Relaxed structures: Ti6MoCo5

Films of Ti6MoCo5 with (010) faces were cut to different thicknesses. Each has the bulk's composition, and bare surfaces. Indices refer to the conventional cell of the ordered crystal (Cmmm). On the cubic axes of the simpler crystal in which Co and Mo aren't told apart, (010) is of the type {110}. The in-plane lattice was held at the bulk's, and all atoms relaxed.

Ti6MoCo5 (Cmmm), relaxed in PBEsol:
{"group": "Cmmm", "cell": {"a": 4.182, "b": 12.537, "c": 5.964}, "sites": [["Co", "2c", 0, 0.5, 0.5], ["Co", "4i", 0, 0.1706, 0], ["Co", "4j", 0, 0.1667, 0.5], ["Mo", "2b", 0, 0.5, 0], ["Ti", "4k", 0, 0, 0.255], ["Ti", "8n", 0, 0.3315, 0.2531]]}

Ti6MoCo5 (Cmmm), relaxed in r2SCAN+rVV10:
{"group": "Cmmm", "cell": {"a": 4.197, "b": 12.588, "c": 5.986}, "sites": [["Co", "2c", 0, 0.5, 0.5], ["Co", "4i", 0, 0.171, 0], ["Co", "4j", 0, 0.1666, 0.5], ["Mo", "2b", 0, 0.5, 0], ["Ti", "4k", 0, 0, 0.255], ["Ti", "8n", 0, 0.3315, 0.2531]]}

The (010) surface of Ti6MoCo5 (Cmmm), 6.3 Å film, relaxed in r2SCAN:
12
Lattice="6.003 0 0 0 4.2089 0 0 0 17.2785" pbc="T T F"
Ti 1.524 0 6.489
Ti 4.479 0 6.489
Co 0 2.104 6.68
Co 3.001 2.104 6.743
Mo 0 0 8.639
Co 3.001 0 8.639
Ti 1.535 2.104 8.639
Ti 4.467 2.104 8.639
Co 3.001 2.104 10.535
Co 0 2.104 10.599
Ti 1.524 0 10.789
Ti 4.479 0 10.789

The (010) surface of Ti6MoCo5 (Cmmm), 6.3 Å film, relaxed in PBEsol:
12
Lattice="5.9634 0 0 0 4.1822 0 0 0 17.2785" pbc="T T F"
Ti 1.508 0 6.505
Ti 4.455 0 6.505
Co 0 2.091 6.697
Co 2.982 2.091 6.746
Mo 0 0 8.639
Co 2.982 0 8.639
Ti 1.529 2.091 8.639
Ti 4.434 2.091 8.639
Co 2.982 2.091 10.533
Co 0 2.091 10.582
Ti 1.508 0 10.774
Ti 4.455 0 10.774

The (010) surface of Ti6MoCo5 (Cmmm), 6.3 Å film, relaxed in r2SCAN+rVV10:
12
Lattice="5.9865 0 0 0 4.1975 0 0 0 17.2785" pbc="T T F"
Ti 1.52 0 6.488
Ti 4.467 0 6.488
Co 0 2.099 6.68
Co 2.993 2.099 6.745
Mo 0 0 8.639
Co 2.993 0 8.639
Ti 1.531 2.099 8.639
Ti 4.456 2.099 8.639
Co 2.993 2.099 10.534
Co 0 2.099 10.598
Ti 1.52 0 10.79
Ti 4.467 0 10.79

The (010) surface of Ti6MoCo5 (Cmmm), 12.5 Å film, relaxed in r2SCAN:
24
Lattice="6.003 0 0 0 4.2089 0 0 0 23.5471" pbc="T T F"
Ti 1.497 0 6.426
Ti 4.506 0 6.426
Co 0 2.104 6.678
Co 3.001 2.104 6.738
Mo 0 0 8.635
Co 3.001 0 8.635
Ti 1.531 2.104 8.581
Ti 4.472 2.104 8.581
Ti 1.507 0 10.733
Ti 4.496 0 10.733
Co 0 2.104 10.805
Co 3.001 2.104 10.758
Co 0 0 12.742
Co 3.001 0 12.789
Ti 1.507 2.104 12.814
Ti 4.496 2.104 12.814
Mo 0 2.104 14.912
Co 3.001 2.104 14.913
Ti 1.531 0 14.966
Ti 4.472 0 14.966
Co 3.001 0 16.809
Co 0 0 16.87
Ti 1.497 2.104 17.122
Ti 4.506 2.104 17.122

The (010) surface of Ti6MoCo5 (Cmmm), 12.5 Å film, relaxed in PBEsol:
24
Lattice="5.9634 0 0 0 4.1822 0 0 0 23.5471" pbc="T T F"
Ti 1.487 0 6.476
Ti 4.476 0 6.476
Co 0 2.091 6.706
Co 2.982 2.091 6.76
Co 2.982 0 8.637
Ti 1.524 2.091 8.609
Ti 4.44 2.091 8.609
Mo 0 0 8.65
Ti 1.501 0 10.744
Ti 4.463 0 10.744
Co 0 2.091 10.803
Co 2.982 2.091 10.763
Co 0 0 12.744
Co 2.982 0 12.784
Ti 1.501 2.091 12.803
Ti 4.463 2.091 12.803
Ti 1.524 0 14.938
Ti 4.44 0 14.938
Mo 0 2.091 14.897
Co 2.982 2.091 14.91
Co 0 0 16.841
Co 2.982 0 16.787
Ti 1.487 2.091 17.071
Ti 4.476 2.091 17.071

The (010) surface of Ti6MoCo5 (Cmmm), 12.5 Å film, relaxed in r2SCAN+rVV10:
24
Lattice="5.9865 0 0 0 4.1975 0 0 0 23.5471" pbc="T T F"
Ti 1.494 0 6.432
Ti 4.493 0 6.432
Co 0 2.099 6.686
Co 2.993 2.099 6.747
Mo 0 0 8.643
Co 2.993 0 8.644
Ti 1.527 2.099 8.59
Ti 4.46 2.099 8.59
Ti 1.503 0 10.736
Ti 4.483 0 10.736
Co 0 2.099 10.806
Co 2.993 2.099 10.759
Co 0 0 12.741
Co 2.993 0 12.788
Ti 1.503 2.099 12.811
Ti 4.483 2.099 12.811
Mo 0 2.099 14.904
Co 2.993 2.099 14.903
Ti 1.527 0 14.957
Ti 4.46 0 14.957
Co 2.993 0 16.8
Co 0 0 16.861
Ti 1.494 2.099 17.115
Ti 4.493 2.099 17.115

The (010) surface of Ti6MoCo5 (Cmmm), 18.8 Å film, relaxed in r2SCAN:
36
Lattice="6.003 0 0 0 4.2089 0 0 0 29.8158" pbc="T T F"
Ti 1.497 0 6.406
Ti 4.506 0 6.406
Co 0 2.104 6.654
Co 3.001 2.104 6.715
Mo 0 0 8.613
Co 3.001 0 8.606
Ti 1.531 2.104 8.561
Ti 4.472 2.104 8.561
Ti 1.509 0 10.713
Ti 4.494 0 10.713
Co 3.001 2.104 10.725
Co 0 2.104 10.784
Co 0 0 12.752
Co 3.001 0 12.79
Ti 1.515 2.104 12.783
Ti 4.488 2.104 12.783
Ti 1.529 0 14.908
Ti 4.474 0 14.908
Mo 0 2.104 14.908
Co 3.001 2.104 14.908
Co 3.001 0 17.026
Ti 1.515 2.104 17.033
Ti 4.488 2.104 17.033
Co 0 0 17.064
Co 0 2.104 19.031
Ti 1.509 0 19.103
Ti 4.494 0 19.103
Co 3.001 2.104 19.091
Mo 0 0 21.203
Co 3.001 0 21.21
Ti 1.531 2.104 21.254
Ti 4.472 2.104 21.254
Co 3.001 2.104 23.101
Co 0 2.104 23.161
Ti 1.497 0 23.409
Ti 4.506 0 23.409

The (010) surface of Ti6MoCo5 (Cmmm), 18.8 Å film, relaxed in PBEsol:
36
Lattice="5.9634 0 0 0 4.1822 0 0 0 29.8158" pbc="T T F"
Ti 1.487 0 6.478
Ti 4.476 0 6.478
Co 0 2.091 6.707
Co 2.982 2.091 6.762
Mo 0 0 8.648
Co 2.982 0 8.628
Ti 1.523 2.091 8.612
Ti 4.44 2.091 8.612
Ti 1.502 0 10.745
Ti 4.462 0 10.745
Co 2.982 2.091 10.75
Co 0 2.091 10.8
Co 0 0 12.767
Co 2.982 0 12.804
Ti 1.507 2.091 12.796
Ti 4.457 2.091 12.796
Ti 1.52 0 14.908
Ti 4.444 0 14.908
Mo 0 2.091 14.908
Co 2.982 2.091 14.908
Co 0 0 17.048
Co 2.982 0 17.012
Ti 1.507 2.091 17.02
Ti 4.457 2.091 17.02
Co 0 2.091 19.016
Ti 1.502 0 19.07
Ti 4.462 0 19.07
Co 2.982 2.091 19.066
Mo 0 0 21.168
Co 2.982 0 21.187
Ti 1.523 2.091 21.204
Ti 4.44 2.091 21.204
Co 0 2.091 23.109
Co 2.982 2.091 23.054
Ti 1.487 0 23.338
Ti 4.476 0 23.338

The (010) surface of Ti6MoCo5 (Cmmm), 18.8 Å film, relaxed in r2SCAN+rVV10:
36
Lattice="5.9865 0 0 0 4.1975 0 0 0 29.8158" pbc="T T F"
Ti 1.493 0 6.421
Ti 4.493 0 6.421
Co 0 2.099 6.672
Co 2.993 2.099 6.733
Mo 0 0 8.629
Co 2.993 0 8.623
Ti 1.526 2.099 8.579
Ti 4.46 2.099 8.579
Ti 1.505 0 10.725
Ti 4.482 0 10.725
Co 2.993 2.099 10.735
Co 0 2.099 10.795
Co 0 0 12.758
Co 2.993 0 12.796
Ti 1.511 2.099 12.788
Ti 4.475 2.099 12.788
Ti 1.526 0 14.908
Ti 4.461 0 14.908
Mo 0 2.099 14.908
Co 2.993 2.099 14.908
Co 2.993 0 17.02
Ti 1.511 2.099 17.027
Ti 4.475 2.099 17.027
Co 0 0 17.058
Co 0 2.099 19.021
Ti 1.505 0 19.091
Ti 4.482 0 19.091
Co 2.993 2.099 19.081
Mo 0 0 21.186
Co 2.993 0 21.193
Ti 1.526 2.099 21.236
Ti 4.46 2.099 21.236
Co 0 2.099 23.144
Co 2.993 2.099 23.083
Ti 1.493 0 23.395
Ti 4.493 0 23.395
